Relaxed structures: I4mm Pb2ZrTiO6(110) [perovskite (100)] on P4/nmm BaZrN2(001)

1 cell of Pb2ZrTiO6(110) on 2 of BaZrN2(001), with [1-1-1] along [110]; the film is strained by +3.6% and +0.5% in the plane and −1.2% along its normal. The learned potential PET-MAD placed the film on the substrate, for up to three pairs of terminations. DFT then relaxed up to 6 Å on each side of the interface, with the rest of the substrate held and the rest of the film rigid, and the same atoms of each slab alone.

The interface (12 Ba, 24 N, 30 O, 10 Pb, 5 Ti and 17 Zr atoms), relaxed in r2SCAN+rVV10:
98
Lattice="4.1627 4.1627 0 -4.1627 4.1627 0 0 0 56" pbc="T T F"
Ba 0.007 2.078 6.775
Ba 0.008 6.241 6.775
N -2.086 4.157 7.123
N 2.077 4.157 7.123
Zr -2.081 4.161 9.099
Zr 2.082 4.161 9.099
N 0.002 4.159 9.833
N -2.082 6.242 9.836
N 2.081 6.242 9.836
N 0.002 8.322 9.833
Zr 0 2.081 10.556
Zr 0 6.244 10.556
N 0 2.081 12.546
N 0 6.244 12.546
Ba -2.081 4.163 12.729
Ba 2.081 4.163 12.729
Ba 0 2.081 15.273
Ba 0 6.244 15.273
N -2.081 4.163 15.456
N 2.081 4.163 15.456
Zr -2.081 4.163 17.448
Zr 2.081 4.163 17.448
N 0 0 18.182
N -2.081 2.081 18.182
N 2.081 2.081 18.182
N 0 4.163 18.182
Zr 0 2.081 18.916
Zr 0 6.244 18.916
N 0 2.081 20.907
N 0 6.244 20.907
Ba -2.081 4.163 21.09
Ba 2.081 4.163 21.09
Ba 0 2.081 23.635
Ba 0 6.244 23.635
N -2.081 4.163 23.818
N 2.081 4.163 23.818
Zr -2.08 4.164 25.805
Zr 2.081 4.162 25.806
N 0 4.171 26.535
N -2.073 6.244 26.535
N 2.075 6.245 26.524
N 0 8.319 26.524
Zr -0.002 2.08 27.256
Zr 0.003 6.248 27.288
N -0.018 2.064 29.226
N 0.001 6.245 29.295
Ba -2.052 4.192 29.545
Ba 2.097 4.179 29.573
Ti 0.084 6.33 31.305
Zr 0.061 2.142 31.389
O -0.06 4.185 31.382
O -2.059 6.183 31.383
O 1.989 6.208 31.383
O -0.036 8.233 31.381
O -0.117 6.127 33.33
Pb -1.77 4.475 33.366
O -0.114 1.965 33.472
Pb 2.358 4.45 33.519
O 1.991 2.003 35.373
Ti 0.134 2.22 35.371
O -0.062 4.069 35.361
O 4.023 4.185 35.377
O 2.102 6.117 35.382
Zr 0.104 6.36 35.361
O -0.099 1.968 37.286
Pb 2.345 4.473 37.266
Pb -1.817 4.472 37.443
O -0.092 6.126 37.425
Zr 0.094 2.196 39.341
O -0.131 4.186 39.344
O -2.07 6.111 39.338
O 2.001 6.181 39.345
Ti 0.152 6.387 39.341
O -0.06 8.234 39.337
Pb -1.818 4.473 41.235
O -0.099 6.13 41.255
O -0.092 1.963 41.395
Pb 2.346 4.472 41.412
O 2.001 2.018 43.315
Ti 0.152 2.224 43.31
O -0.06 4.071 43.306
O 4.032 4.186 43.313
O 2.093 6.111 43.307
Zr 0.094 6.359 43.31
O -0.093 1.97 45.223
Pb 2.383 4.425 45.183
Pb -1.869 4.507 45.307
O -0.139 6.125 45.356
O 3.815 4.067 47.173
O -2.134 5.912 47.22
O -2.167 2.238 47.344
Zr 0.034 2.25 47.307
Ti 0.154 6.358 47.312
O 0.049 4.251 47.403
Pb -1.855 4.694 49.145
O -0.307 6.41 49.142
Pb 2.635 4.259 49.179
O 0.115 1.643 49.254

The strained slab of I4mm Pb2ZrTiO6(110) [perovskite (100)] alone (30 O, 10 Pb, 5 Ti and 5 Zr atoms), relaxed in r2SCAN+rVV10:
50
Lattice="4.1627 4.1627 0 -4.1627 4.1627 0 0 0 32" pbc="T T F"
Zr 0.118 2.186 7.149
O -0.064 4.183 7.069
O -2.042 6.166 7.064
O 1.987 6.238 7.133
O 0.008 8.221 7.114
Ti 0.122 6.369 7.235
Pb -1.89 4.341 8.647
O -0.069 6.168 9.004
O -0.051 2.014 9.087
Pb 2.336 4.45 9.132
O 4.026 4.179 11.031
O 2.095 6.114 11.028
O 1.995 2.043 11.097
Ti 0.16 2.24 11.073
O -0.013 4.066 11.076
Zr 0.087 6.35 11.076
Pb 2.343 4.471 12.941
O -0.101 1.966 12.961
Pb -1.819 4.47 13.119
O -0.094 6.124 13.101
Zr 0.092 2.194 15.016
O -0.133 4.184 15.019
O -2.072 6.109 15.014
O 1.999 6.179 15.021
Ti 0.15 6.385 15.016
O -0.062 8.232 15.013
Pb -1.82 4.471 16.91
O -0.101 6.128 16.93
O -0.094 1.962 17.07
Pb 2.344 4.47 17.088
O 1.999 2.017 18.99
Ti 0.15 2.223 18.986
O -0.062 4.069 18.982
O 4.03 4.184 18.988
O 2.091 6.109 18.983
Zr 0.092 6.357 18.985
O -0.095 1.968 20.898
Pb 2.381 4.423 20.858
Pb -1.87 4.505 20.982
O -0.141 6.123 21.031
O 3.813 4.066 22.849
O -2.135 5.91 22.895
O -2.169 2.237 23.019
Zr 0.033 2.248 22.983
Ti 0.152 6.356 22.987
O 0.047 4.249 23.078
Pb -1.857 4.692 24.821
O -0.309 6.408 24.818
O 0.113 1.641 24.93
Pb 2.633 4.257 24.854
